Relaxed structures from a DFT study of these cases:
- (cyclopentadienyl)tris(dimethylamido)hafnium adsorbed on a full inhibitor layer of 1,2,4-triazole (bound by triazole → C2H3N3*; 3.8 per nm²) on bare Ru(0001)
- the reaction HfCp(NMe2)3 → C11H22HfN3* + H* (by C-H scission; HfCp(NMe2)3 = (cyclopentadienyl)tris(dimethylamido)hafnium) at a full inhibitor layer of 1,2,4-triazole (bound by triazole → C2H3N3*; 3.8 per nm²) on bare Ru(0001)
- the reaction [C2H2N3]H* + HfCp(NMe2)3 → [C2H2N3]Hf(C5H5)(NMe2)2* + HNMe2 (HfCp(NMe2)3 = (cyclopentadienyl)tris(dimethylamido)hafnium) at a full inhibitor layer of 1,2,4-triazole (bound by triazole → C2H3N3*; 3.8 per nm²) on bare Ru(0001)
- the reaction HfCp(NMe2)3 → Hf(C5H5)(NMe2)2* + NMe2* (HfCp(NMe2)3 = (cyclopentadienyl)tris(dimethylamido)hafnium) at a full inhibitor layer of 1,2,4-triazole (bound by triazole → C2H3N3*; 3.8 per nm²) on bare Ru(0001)
- (cyclopentadienyl)tris(dimethylamido)hafnium adsorbed on a full inhibitor layer of 1,2,4-triazole (bound by triazole → C2H3N3*; 3.8 per nm²), less one molecule per cell, on bare Ru(0001)
- the reaction [C2H2N3]H* + HfCp(NMe2)3 → [C2H2N3]Hf(C5H5)(NMe2)2* + HNMe2 (HfCp(NMe2)3 = (cyclopentadienyl)tris(dimethylamido)hafnium) at a full inhibitor layer of 1,2,4-triazole (bound by triazole → C2H3N3*; 3.8 per nm²), less one molecule per cell, on bare Ru(0001)
- the reaction HfCp(NMe2)3 → C11H22HfN3* + H* (by C-H scission; HfCp(NMe2)3 = (cyclopentadienyl)tris(dimethylamido)hafnium) at a full inhibitor layer of 1,2,4-triazole (bound by triazole → C2H3N3*; 3.8 per nm²), less one molecule per cell, on bare Ru(0001)
- the reaction HfCp(NMe2)3 → Hf(C5H5)(NMe2)2* + NMe2* (HfCp(NMe2)3 = (cyclopentadienyl)tris(dimethylamido)hafnium) at a full inhibitor layer of 1,2,4-triazole (bound by triazole → C2H3N3*; 3.8 per nm²), less one molecule per cell, on bare Ru(0001)

They can include metastable forms and reference structures, such as a clean host or a free molecule. Learned potentials proposed many of the starting structures, and made any amorphous part.

A slab (C21H38HfN18Ru100), relaxed in r2SCAN+rVV10 with the first 50 atoms held:
178
Lattice="13.485 0 0 -6.7425 11.6784 0 0 0 27.5" pbc="T T F"
Ru 0 1.557 6
Ru 2.697 1.557 6
Ru 5.394 1.557 6
Ru 8.091 1.557 6
Ru 10.788 1.557 6
Ru -1.349 3.893 6
Ru 1.348 3.893 6
Ru 4.045 3.893 6
Ru 6.742 3.893 6
Ru 9.439 3.893 6
Ru -2.697 6.229 6
Ru 0 6.229 6
Ru 2.697 6.229 6
Ru 5.394 6.229 6
Ru 8.091 6.229 6
Ru -4.046 8.564 6
Ru -1.349 8.564 6
Ru 1.348 8.564 6
Ru 4.045 8.564 6
Ru 6.742 8.564 6
Ru -5.394 10.9 6
Ru -2.697 10.9 6
Ru 0 10.9 6
Ru 2.697 10.9 6
Ru 5.394 10.9 6
Ru 1.348 0.779 8.126
Ru 4.045 0.779 8.126
Ru 6.742 0.779 8.126
Ru 9.439 0.779 8.126
Ru 12.136 0.779 8.126
Ru 0 3.114 8.126
Ru 2.697 3.114 8.126
Ru 5.394 3.114 8.126
Ru 8.091 3.114 8.126
Ru 10.788 3.114 8.126
Ru -1.349 5.45 8.126
Ru 1.348 5.45 8.126
Ru 4.045 5.45 8.126
Ru 6.742 5.45 8.126
Ru 9.439 5.45 8.126
Ru -2.697 7.786 8.126
Ru 0 7.786 8.126
Ru 2.697 7.786 8.126
Ru 5.394 7.786 8.126
Ru 8.091 7.786 8.126
Ru -4.046 10.121 8.126
Ru -1.349 10.121 8.126
Ru 1.348 10.121 8.126
Ru 4.045 10.121 8.126
Ru 6.742 10.121 8.126
Ru -0.003 1.561 10.223
Ru 10.766 1.559 10.228
Ru -1.333 3.891 10.226
Ru 1.328 3.877 10.241
Ru 4.027 3.901 10.239
Ru 6.718 3.901 10.237
Ru 9.446 3.904 10.215
Ru 0 6.232 10.24
Ru 5.385 6.243 10.246
Ru 4.048 8.544 10.245
Ru -1.358 8.561 10.239
Ru -2.697 10.898 10.233
Ru 5.39 10.902 10.228
Ru 5.403 1.55 10.252
Ru 8.08 1.538 10.264
Ru 2.685 1.551 10.252
Ru -2.698 6.242 10.253
Ru 2.695 6.24 10.266
Ru 8.101 6.239 10.253
Ru -4.043 8.557 10.253
Ru 1.371 8.57 10.257
Ru 6.743 8.566 10.27
Ru -5.397 10.896 10.251
Ru -0.002 10.9 10.251
Ru 2.68 10.925 10.257
Ru 4.02 0.78 12.295
Ru 12.11 0.816 12.277
Ru 2.688 3.085 12.27
Ru 5.354 3.121 12.274
Ru 10.763 3.088 12.258
Ru -0.005 3.151 12.338
Ru 8.081 3.151 12.268
Ru -1.368 5.438 12.282
Ru 1.336 5.394 12.286
Ru 4.057 5.422 12.331
Ru 9.443 5.428 12.282
Ru 6.755 5.474 12.268
Ru -2.637 7.827 12.342
Ru 0.025 7.809 12.264
Ru -4.087 10.129 12.316
Ru -1.38 10.087 12.301
Ru 4.024 10.12 12.277
Ru 1.354 10.18 12.307
Ru 6.747 10.178 12.298
Ru 1.306 0.753 12.362
Ru 6.628 0.812 12.384
Ru 8.102 7.719 12.351
Ru 2.658 7.755 12.391
Ru 5.367 7.862 12.371
Ru 9.392 0.785 12.517
H 2.674 1.521 13.38
N 9.579 2.611 13.787
N -2.002 8.854 14.131
H -1.936 4.773 14.166
H 1.248 4.927 14.178
N 7.666 6.808 14.22
N 1.963 11.189 14.166
N -6.23 11.326 14.206
N 12.101 0.9 14.331
N 5.314 3.137 14.34
C 0.647 3.933 14.265
N 8.943 4.864 14.262
N 0.131 8.062 14.309
N 3.9 9.979 14.324
N -4.239 10.124 14.325
N 6.367 1.033 14.367
C 8.755 3.48 14.393
N 4.253 5.181 14.377
N 2.4 7.535 14.372
N 5.407 8.207 14.355
H 1.409 3.212 14.587
H -2.812 9.321 14.606
H 6.871 7.303 14.68
H 1.187 11.627 14.684
C 7.994 5.664 14.78
H -0.854 6.08 14.824
C 13.039 0.266 14.943
H 11.404 1.368 14.894
H 3.912 5.966 14.933
C -0.923 8.619 14.867
C 2.875 10.546 14.909
C -5.221 10.66 14.906
C 5.839 2.024 14.977
C 4.799 4.176 15.01
C -1.295 5.102 15.041
C 1.321 7.815 14.978
C 4.727 9.075 14.981
H 8.058 3.131 15.159
N -0.307 4.101 15.312
H 7.453 5.332 15.673
H -2.02 5.218 15.854
H -0.903 8.914 15.921
H 13.101 0.231 16.032
H 2.826 2.775 16.006
H 2.735 10.457 15.99
H -5.34 10.636 15.996
H 2.945 1.024 16.134
H 5.79 2.048 16.078
H 10.872 2.976 16.062
H 4.845 4.168 16.104
H 1.264 7.873 16.075
H 4.733 9.142 16.079
C 2.699 1.937 16.696
H 2.171 5.856 16.739
H 10.278 1.608 17.019
C 10.652 2.645 17.077
N 1.353 1.897 17.228
Hf 0.101 3.524 17.244
H -0.328 6.655 17.32
H 3.455 2.044 17.494
H 9.817 3.26 17.453
C 1.586 5.538 17.592
N 11.824 2.743 17.926
C 0.263 5.957 17.894
H -5.186 11.563 17.855
C 1.233 0.864 18.236
H 0.199 0.766 18.574
H 2.924 4.088 18.62
C 1.977 4.604 18.576
H 1.861 1.076 19.119
C -0.156 5.28 19.061
H 11.121 1.35 19.348
C 11.494 2.384 19.288
C 0.902 4.438 19.48
H -1.12 5.375 19.538
H 10.707 3.034 19.702
H -1.118 2.456 19.939
H 0.897 3.787 20.342

A slab (C10H15N15Ru100), relaxed in r2SCAN+rVV10 with the first 50 atoms held:
140
Lattice="13.485 0 0 -6.7425 11.6784 0 0 0 25" pbc="T T F"
Ru 0 1.557 6
Ru 2.697 1.557 6
Ru 5.394 1.557 6
Ru 8.091 1.557 6
Ru 10.788 1.557 6
Ru -1.349 3.893 6
Ru 1.348 3.893 6
Ru 4.045 3.893 6
Ru 6.742 3.893 6
Ru 9.439 3.893 6
Ru -2.697 6.229 6
Ru 0 6.229 6
Ru 2.697 6.229 6
Ru 5.394 6.229 6
Ru 8.091 6.229 6
Ru -4.046 8.564 6
Ru -1.349 8.564 6
Ru 1.348 8.564 6
Ru 4.045 8.564 6
Ru 6.742 8.564 6
Ru -5.394 10.9 6
Ru -2.697 10.9 6
Ru 0 10.9 6
Ru 2.697 10.9 6
Ru 5.394 10.9 6
Ru 1.348 0.779 8.126
Ru 4.045 0.779 8.126
Ru 6.742 0.779 8.126
Ru 9.439 0.779 8.126
Ru 12.136 0.779 8.126
Ru 0 3.114 8.126
Ru 2.697 3.114 8.126
Ru 5.394 3.114 8.126
Ru 8.091 3.114 8.126
Ru 10.788 3.114 8.126
Ru -1.349 5.45 8.126
Ru 1.348 5.45 8.126
Ru 4.045 5.45 8.126
Ru 6.742 5.45 8.126
Ru 9.439 5.45 8.126
Ru -2.697 7.786 8.126
Ru 0 7.786 8.126
Ru 2.697 7.786 8.126
Ru 5.394 7.786 8.126
Ru 8.091 7.786 8.126
Ru -4.046 10.121 8.126
Ru -1.349 10.121 8.126
Ru 1.348 10.121 8.126
Ru 4.045 10.121 8.126
Ru 6.742 10.121 8.126
Ru 0 1.561 10.239
Ru 10.763 1.561 10.235
Ru -1.337 3.899 10.214
Ru 4.025 3.895 10.24
Ru 6.718 3.901 10.244
Ru 9.451 3.902 10.223
Ru -2.687 6.232 10.24
Ru 0.003 6.22 10.232
Ru 2.699 6.241 10.247
Ru 5.387 6.24 10.248
Ru 4.05 8.545 10.242
Ru -1.364 8.562 10.239
Ru -5.399 10.901 10.25
Ru -2.701 10.9 10.244
Ru 5.389 10.903 10.233
Ru 8.079 1.538 10.266
Ru 2.681 1.557 10.26
Ru 5.395 1.553 10.256
Ru 1.341 3.884 10.26
Ru 8.103 6.235 10.257
Ru -4.045 8.557 10.251
Ru 1.369 8.57 10.254
Ru 6.744 8.565 10.273
Ru -0.006 10.896 10.254
Ru 2.68 10.925 10.258
Ru 1.303 0.768 12.338
Ru 4.005 0.779 12.281
Ru 12.107 0.81 12.283
Ru -0.021 3.135 12.285
Ru 2.641 3.095 12.28
Ru 5.341 3.115 12.276
Ru 8.076 3.142 12.268
Ru 10.776 3.108 12.283
Ru -1.33 5.415 12.273
Ru 1.328 5.409 12.276
Ru 4.04 5.408 12.334
Ru 9.47 5.42 12.3
Ru 6.757 5.476 12.281
Ru -2.645 7.802 12.338
Ru 0.013 7.781 12.254
Ru -4.088 10.135 12.316
Ru -1.38 10.067 12.316
Ru 4.018 10.113 12.28
Ru 1.349 10.176 12.311
Ru 6.75 10.17 12.305
Ru 6.621 0.807 12.381
Ru 2.649 7.743 12.379
Ru 8.104 7.717 12.353
Ru 5.358 7.856 12.369
Ru 9.384 0.777 12.523
N 9.593 2.592 13.793
N -1.988 8.835 14.123
N 7.628 6.765 14.197
N 1.942 11.175 14.167
N -6.146 11.452 14.223
N 12.137 0.955 14.345
N 5.229 3.077 14.332
N 8.927 4.834 14.257
N 2.352 7.392 14.339
N 0.075 7.886 14.305
N 3.872 9.954 14.327
N -4.191 10.189 14.327
N 6.336 1 14.361
C 8.764 3.451 14.404
N 4.176 5.121 14.375
N 5.393 8.196 14.354
H -2.785 9.304 14.609
H 6.832 7.259 14.657
H 1.156 11.6 14.681
C 7.956 5.618 14.757
H 11.432 1.417 14.906
H 3.762 5.876 14.926
C -0.967 8.436 14.878
C 2.838 10.509 14.908
C -5.134 10.781 14.917
C 13.11 0.367 14.954
C 5.769 1.969 14.969
C 4.68 4.097 15.006
C 1.256 7.562 14.959
C 4.704 9.053 14.983
H 8.068 3.095 15.168
H 7.398 5.277 15.636
H 13.177 0.336 16.044
H -0.987 8.601 15.959
H 2.678 10.392 15.983
H -5.218 10.799 16.014
H 5.699 1.982 16.069
H 4.66 4.052 16.099
H 1.182 7.47 16.054
H 4.708 9.117 16.081

A slab (C21H38HfN18Ru100), relaxed in r2SCAN+rVV10 with the first 50 atoms held:
178
Lattice="13.485 0 0 -6.7425 11.6784 0 0 0 27.5" pbc="T T F"
Ru 0 1.557 6
Ru 2.697 1.557 6
Ru 5.394 1.557 6
Ru 8.091 1.557 6
Ru 10.788 1.557 6
Ru -1.349 3.893 6
Ru 1.348 3.893 6
Ru 4.045 3.893 6
Ru 6.742 3.893 6
Ru 9.439 3.893 6
Ru -2.697 6.229 6
Ru 0 6.229 6
Ru 2.697 6.229 6
Ru 5.394 6.229 6
Ru 8.091 6.229 6
Ru -4.046 8.564 6
Ru -1.349 8.564 6
Ru 1.348 8.564 6
Ru 4.045 8.564 6
Ru 6.742 8.564 6
Ru -5.394 10.9 6
Ru -2.697 10.9 6
Ru 0 10.9 6
Ru 2.697 10.9 6
Ru 5.394 10.9 6
Ru 1.348 0.779 8.126
Ru 4.045 0.779 8.126
Ru 6.742 0.779 8.126
Ru 9.439 0.779 8.126
Ru 12.136 0.779 8.126
Ru 0 3.114 8.126
Ru 2.697 3.114 8.126
Ru 5.394 3.114 8.126
Ru 8.091 3.114 8.126
Ru 10.788 3.114 8.126
Ru -1.349 5.45 8.126
Ru 1.348 5.45 8.126
Ru 4.045 5.45 8.126
Ru 6.742 5.45 8.126
Ru 9.439 5.45 8.126
Ru -2.697 7.786 8.126
Ru 0 7.786 8.126
Ru 2.697 7.786 8.126
Ru 5.394 7.786 8.126
Ru 8.091 7.786 8.126
Ru -4.046 10.121 8.126
Ru -1.349 10.121 8.126
Ru 1.348 10.121 8.126
Ru 4.045 10.121 8.126
Ru 6.742 10.121 8.126
Ru -0.017 1.546 10.241
Ru 8.085 1.539 10.204
Ru 2.686 1.568 10.234
Ru 6.741 3.891 10.239
Ru 9.453 3.892 10.243
Ru -2.691 6.24 10.231
Ru 0.006 6.22 10.238
Ru 5.385 6.24 10.247
Ru 8.095 6.242 10.229
Ru -1.36 8.574 10.232
Ru 1.369 8.562 10.248
Ru -2.707 10.892 10.25
Ru -0.018 10.893 10.249
Ru 5.388 1.563 10.261
Ru 10.766 1.556 10.251
Ru -1.366 3.885 10.254
Ru 1.356 3.901 10.258
Ru 4.035 3.9 10.263
Ru 2.709 6.232 10.277
Ru -4.054 8.571 10.26
Ru 4.056 8.556 10.257
Ru 6.742 8.568 10.264
Ru -5.397 10.897 10.268
Ru 2.691 10.911 10.27
Ru 5.384 10.894 10.254
Ru -0.012 7.791 12.245
Ru 4.059 0.759 12.274
Ru 6.66 0.765 12.33
Ru 9.387 0.832 12.342
Ru 12.067 0.777 12.304
Ru 1.377 0.851 12.314
Ru -0.02 3.14 12.259
Ru 2.646 3.076 12.326
Ru 8.086 3.139 12.284
Ru 1.36 5.444 12.3
Ru -1.323 5.454 12.259
Ru 6.744 5.459 12.267
Ru 9.468 5.465 12.257
Ru 8.107 7.724 12.349
Ru -2.648 7.83 12.319
Ru 1.339 10.135 12.329
Ru 3.998 10.08 12.324
Ru -1.345 10.156 12.29
Ru 6.737 10.195 12.332
Ru 5.407 3.102 12.353
Ru 10.785 3.161 12.378
Ru 4.032 5.395 12.37
Ru 2.635 7.717 12.366
Ru 5.388 7.823 12.372
Ru -4.096 10.131 12.37
N 7.822 1.658 13.699
N 1.94 2.025 14.032
C 5.875 4.568 14.084
H 6.801 5.262 14.151
N 2.199 7.055 14.226
C 7.494 2.831 14.325
H -0.023 2.908 14.291
N 10.891 3.496 14.339
N 9.592 5.457 14.305
N -0.063 7.656 14.292
N -2.253 8.287 14.308
N 12.041 0.693 14.352
H 3.646 0.79 14.388
N 8.239 7.312 14.39
N 5.34 7.961 14.365
N 3.751 9.686 14.364
N -4.306 10.09 14.371
N 1.559 10.363 14.386
N 6.93 10.754 14.352
N 6.105 3.24 14.472
N 4.699 5.069 14.629
H 4.745 6.095 14.73
C 0.931 2.715 14.829
H -3.005 8.796 14.799
H 11.514 1.386 14.882
C 2.981 1.509 14.9
C 10.34 4.48 14.941
C 1.111 7.255 14.878
C 8.942 6.396 14.994
H 7.674 7.894 15
C -1.153 8.028 14.963
C 4.608 8.789 14.989
C 2.642 10.028 15.026
C -5.378 10.37 14.99
H 0.8 10.696 14.967
C 6.121 11.604 15.001
H 8.168 3.219 15.091
H 1.293 3.673 15.201
H 5.739 1.036 15.27
H 3.612 2.317 15.289
H 0.614 2.095 15.679
H 2.561 0.955 15.752
H 2.296 5.225 15.907
H 10.414 4.587 16.034
H 1.073 7.103 15.969
H -1.103 8.142 16.05
H 12.966 0.007 16.088
H 9 6.365 16.082
H 4.568 8.804 16.092
H 2.643 9.969 16.12
H -5.421 10.37 16.092
C 5.89 0.862 16.334
H 6.91 0.459 16.466
Hf 5.084 3.957 16.54
H 6.084 6.978 16.594
H 5.189 0.071 16.653
C 2.764 4.95 16.839
N 5.715 2.069 17.113
N 6.746 5.047 17.12
H 2.149 2.836 17.201
H 3.887 6.804 17.292
C 6.675 6.478 17.364
H 7.677 6.93 17.35
C 2.726 3.698 17.49
C 3.64 5.789 17.561
H 7.936 3.404 17.673
H 8.769 4.968 17.722
C 7.811 4.46 17.912
H 6.254 6.72 18.353
C 5.963 1.758 18.508
H 6.954 1.293 18.628
C 3.572 3.769 18.621
C 4.137 5.057 18.666
H 5.224 1.047 18.915
H 7.626 4.55 18.997
H 5.955 2.651 19.133
H 3.739 2.973 19.327
H 4.833 5.416 19.409

A slab (C21H38HfN18Ru100), relaxed in r2SCAN+rVV10 with the first 50 atoms held:
178
Lattice="13.485 0 0 -6.7425 11.6784 0 0 0 27.5" pbc="T T F"
Ru 0 1.557 6
Ru 2.697 1.557 6
Ru 5.394 1.557 6
Ru 8.091 1.557 6
Ru 10.788 1.557 6
Ru -1.349 3.893 6
Ru 1.348 3.893 6
Ru 4.045 3.893 6
Ru 6.742 3.893 6
Ru 9.439 3.893 6
Ru -2.697 6.229 6
Ru 0 6.229 6
Ru 2.697 6.229 6
Ru 5.394 6.229 6
Ru 8.091 6.229 6
Ru -4.046 8.564 6
Ru -1.349 8.564 6
Ru 1.348 8.564 6
Ru 4.045 8.564 6
Ru 6.742 8.564 6
Ru -5.394 10.9 6
Ru -2.697 10.9 6
Ru 0 10.9 6
Ru 2.697 10.9 6
Ru 5.394 10.9 6
Ru 1.348 0.779 8.126
Ru 4.045 0.779 8.126
Ru 6.742 0.779 8.126
Ru 9.439 0.779 8.126
Ru 12.136 0.779 8.126
Ru 0 3.114 8.126
Ru 2.697 3.114 8.126
Ru 5.394 3.114 8.126
Ru 8.091 3.114 8.126
Ru 10.788 3.114 8.126
Ru -1.349 5.45 8.126
Ru 1.348 5.45 8.126
Ru 4.045 5.45 8.126
Ru 6.742 5.45 8.126
Ru 9.439 5.45 8.126
Ru -2.697 7.786 8.126
Ru 0 7.786 8.126
Ru 2.697 7.786 8.126
Ru 5.394 7.786 8.126
Ru 8.091 7.786 8.126
Ru -4.046 10.121 8.126
Ru -1.349 10.121 8.126
Ru 1.348 10.121 8.126
Ru 4.045 10.121 8.126
Ru 6.742 10.121 8.126
Ru -0.015 1.547 10.247
Ru 8.085 1.531 10.209
Ru 2.691 1.563 10.237
Ru 10.772 1.554 10.248
Ru -1.363 3.883 10.249
Ru 9.455 3.891 10.243
Ru -2.704 6.241 10.24
Ru -0.001 6.206 10.222
Ru 2.705 6.225 10.233
Ru -1.368 8.585 10.22
Ru 1.374 8.571 10.211
Ru 5.39 1.568 10.273
Ru 1.358 3.902 10.256
Ru 4.039 3.909 10.278
Ru 6.732 3.888 10.255
Ru 5.382 6.234 10.265
Ru 8.076 6.233 10.251
Ru -4.054 8.567 10.262
Ru 4.07 8.571 10.253
Ru 6.748 8.57 10.264
Ru -5.399 10.897 10.273
Ru -2.699 10.897 10.265
Ru -0.018 10.899 10.253
Ru 2.705 10.912 10.261
Ru 5.388 10.893 10.262
Ru 0.014 7.787 12.174
Ru 6.639 0.733 12.334
Ru 4.065 0.769 12.286
Ru 9.421 0.805 12.342
Ru 12.071 0.772 12.315
Ru 1.378 0.856 12.327
Ru -0.017 3.135 12.259
Ru 2.658 3.068 12.312
Ru 8.094 3.125 12.258
Ru 6.7 5.428 12.301
Ru -1.35 5.451 12.251
Ru 3.989 5.458 12.333
Ru 9.453 5.463 12.269
Ru 2.665 7.743 12.286
Ru -2.643 7.825 12.306
Ru 1.35 10.124 12.311
Ru 4 10.069 12.339
Ru 6.746 10.19 12.344
Ru 5.413 3.122 12.398
Ru 10.786 3.166 12.39
Ru 1.291 5.464 12.391
Ru 8.109 7.729 12.353
Ru 5.412 7.808 12.369
Ru -4.086 10.131 12.361
Ru -1.342 10.074 12.369
N 7.925 1.551 13.617
N 2.261 6.52 13.88
N 1.948 2.065 14.033
H 7.006 5.078 14.153
N 0.106 7.51 14.176
N -1.798 8.782 14.164
C 7.655 2.708 14.298
H 0.041 3.063 14.341
N 10.922 3.546 14.345
N 9.619 5.508 14.324
N 12.071 0.668 14.369
H 3.768 0.982 14.419
C 1.031 6.477 14.443
N 8.285 7.375 14.392
N 5.339 7.875 14.371
N 3.707 9.569 14.365
N -4.228 10.141 14.369
N 1.516 10.25 14.376
N 6.985 10.749 14.363
N 6.289 3.078 14.55
C 6.101 4.438 14.459
H -2.565 9.189 14.722
C -0.919 7.994 14.831
H 11.537 1.344 14.911
C 3.017 1.629 14.908
C 0.971 2.759 14.865
H 8.382 3.056 15.033
C 10.384 4.535 14.951
C 9.009 6.483 15.007
H 7.777 8.007 15.001
C 4.574 8.674 14.991
C 2.584 9.882 15.019
C -5.298 10.418 14.992
H 0.729 10.512 14.955
C 6.167 11.59 15.013
H 5.066 5.94 15.219
H 3.552 2.51 15.286
H 1.41 3.664 15.297
N 5.231 4.936 15.332
H 0.83 5.847 15.315
H 5.833 0.087 15.391
H 0.624 2.108 15.681
H 2.629 1.052 15.756
H -1.084 7.765 15.888
H 7.106 1.155 15.995
H 10.481 4.651 16.043
H 13.018 0 16.099
H 9.11 6.506 16.093
H 4.499 8.66 16.092
H 2.563 9.766 16.108
H -5.323 10.464 16.094
C 6.255 0.55 16.302
H 2.68 5.131 16.552
Hf 5.301 3.398 16.892
H -2.762 11.32 16.908
H -0.095 11.416 16.939
N 5.262 1.319 17.032
H 7.145 5.794 17.27
C 3.187 4.704 17.405
C 4.351 0.372 17.647
H 2.274 2.689 17.607
N 7.197 3.715 17.596
H 8.742 5.138 17.677
C 2.995 3.417 17.947
C 7.665 5.052 17.882
H 4.647 6.306 17.914
H 9.04 2.787 18.034
H 3.484 0.858 18.091
C 4.24 5.326 18.12
H 7.612 1.739 18.183
C 7.983 2.75 18.34
H -1.888 11.471 18.438
H 7.528 5.325 18.943
C 3.935 3.241 18.997
C 4.689 4.428 19.112
H 7.956 2.955 19.424
H 4.058 2.359 19.605
H 5.493 4.599 19.811

A slab (C10H15N15Ru100), relaxed in r2SCAN+rVV10 with the first 50 atoms held:
140
Lattice="13.485 0 0 -6.7425 11.6784 0 0 0 25" pbc="T T F"
Ru 0 1.557 6
Ru 2.697 1.557 6
Ru 5.394 1.557 6
Ru 8.091 1.557 6
Ru 10.788 1.557 6
Ru -1.349 3.893 6
Ru 1.348 3.893 6
Ru 4.045 3.893 6
Ru 6.742 3.893 6
Ru 9.439 3.893 6
Ru -2.697 6.229 6
Ru 0 6.229 6
Ru 2.697 6.229 6
Ru 5.394 6.229 6
Ru 8.091 6.229 6
Ru -4.046 8.564 6
Ru -1.349 8.564 6
Ru 1.348 8.564 6
Ru 4.045 8.564 6
Ru 6.742 8.564 6
Ru -5.394 10.9 6
Ru -2.697 10.9 6
Ru 0 10.9 6
Ru 2.697 10.9 6
Ru 5.394 10.9 6
Ru 1.348 0.779 8.126
Ru 4.045 0.779 8.126
Ru 6.742 0.779 8.126
Ru 9.439 0.779 8.126
Ru 12.136 0.779 8.126
Ru 0 3.114 8.126
Ru 2.697 3.114 8.126
Ru 5.394 3.114 8.126
Ru 8.091 3.114 8.126
Ru 10.788 3.114 8.126
Ru -1.349 5.45 8.126
Ru 1.348 5.45 8.126
Ru 4.045 5.45 8.126
Ru 6.742 5.45 8.126
Ru 9.439 5.45 8.126
Ru -2.697 7.786 8.126
Ru 0 7.786 8.126
Ru 2.697 7.786 8.126
Ru 5.394 7.786 8.126
Ru 8.091 7.786 8.126
Ru -4.046 10.121 8.126
Ru -1.349 10.121 8.126
Ru 1.348 10.121 8.126
Ru 4.045 10.121 8.126
Ru 6.742 10.121 8.126
Ru 5.389 1.542 10.243
Ru 0 1.562 10.24
Ru 10.775 1.569 10.241
Ru 4.022 3.901 10.241
Ru 6.736 3.898 10.238
Ru -2.695 6.23 10.24
Ru 0.005 6.222 10.243
Ru 5.39 6.238 10.237
Ru 4.05 8.541 10.232
Ru -1.359 8.562 10.245
Ru -2.701 10.898 10.237
Ru 0.001 10.893 10.248
Ru 2.687 10.908 10.241
Ru 5.406 10.907 10.228
Ru 2.694 1.564 10.251
Ru 8.077 1.557 10.253
Ru -1.36 3.873 10.256
Ru 1.341 3.889 10.27
Ru 9.452 3.891 10.261
Ru 2.693 6.242 10.259
Ru 8.084 6.235 10.258
Ru -4.05 8.556 10.252
Ru 1.368 8.561 10.265
Ru 6.745 8.573 10.267
Ru -5.383 10.897 10.257
Ru 9.398 0.735 12.323
Ru 1.343 0.771 12.328
Ru 4.009 0.774 12.278
Ru 12.104 0.83 12.282
Ru 0.021 3.131 12.296
Ru 2.654 3.118 12.292
Ru 5.362 3.087 12.267
Ru 8.078 3.131 12.264
Ru -1.312 5.425 12.273
Ru 1.351 5.408 12.288
Ru 4.083 5.431 12.338
Ru 6.684 5.45 12.296
Ru 9.439 5.456 12.279
Ru -2.642 7.804 12.329
Ru -0.002 7.777 12.267
Ru -4.048 10.128 12.342
Ru -1.348 10.131 12.267
Ru 4.049 10.107 12.251
Ru 1.364 10.167 12.318
Ru 6.771 10.194 12.313
Ru 6.665 0.806 12.352
Ru 10.738 3.144 12.388
Ru 8.098 7.744 12.353
Ru 2.645 7.761 12.396
Ru 5.384 7.86 12.361
N 5.261 5.374 14.146
N 2.096 11.319 14.132
N -6.121 11.433 14.205
N 6.474 0.966 14.35
N 12.2 1.018 14.324
N 5.56 3.112 14.327
N 9.343 5.367 14.332
N 2.309 7.508 14.323
N -0.015 7.759 14.32
N -2.269 8.175 14.328
N 5.397 8.165 14.348
N 3.96 9.998 14.301
N -4.129 10.2 14.348
N 10.512 3.327 14.36
N 8.157 7.338 14.394
H 8.044 0.052 14.645
H 5.28 6.271 14.65
H 11.58 1.658 14.831
H -3.023 8.676 14.816
C 13.188 0.454 14.926
C 5.516 4.299 14.891
C 2.947 10.603 14.871
C -5.083 10.805 14.914
C 6.052 1.986 14.979
C 9.931 4.286 14.971
C 8.703 6.326 15.009
C 1.205 7.592 14.953
H 7.582 7.937 14.979
C -1.137 8.066 14.972
C 4.721 9.044 14.964
H 2.767 10.482 15.943
H -0.156 0.541 16.006
H 5.733 4.41 15.957
H -1.091 8.261 16.047
H -5.161 10.872 16.01
H 6.079 2.046 16.076
H 9.873 4.303 16.07
H 8.631 6.237 16.097
H 1.17 7.529 16.051
H 4.67 9.078 16.062
